Relaxed crystal structures

SrFeO3 (R-3m), relaxed in r2SCAN+U:
{"group": "R-3m", "cell": {"a": 5.494, "c": 27.578}, "sites": [["Sr", "6c", 0, 0, 0.1285], ["Sr", "6c", 0, 0, 0.288], ["Fe", "3a", 0, 0, 0], ["Fe", "3b", 0, 0, 0.5], ["Fe", "6c", 0, 0, 0.4084], ["O", "18h", 0.155, 0.845, 0.4592], ["O", "18h", 0.164, 0.836, 0.04]]}

BaFeO3 (R3m), relaxed in PBE+U:
{"group": "R3m", "cell": {"a": 5.751, "c": 28.323}, "sites": [["Ba", "3a", 0, 0, 0.1274], ["Ba", "3a", 0, 0, 0.8744], ["Ba", "3a", 0, 0, 0.288], ["Ba", "3a", 0, 0, 0.7113], ["Fe", "3a", 0, 0, 0.0042], ["Fe", "3a", 0, 0, 0.5001], ["Fe", "3a", 0, 0, 0.4066], ["Fe", "3a", 0, 0, 0.5917], ["O", "9b", 0.8308, 0.1692, 0.3744], ["O", "9b", 0.1497, 0.8503, 0.4629], ["O", "9b", 0.8541, 0.1459, 0.5449], ["O", "9b", 0.1586, 0.8414, 0.6254]]}
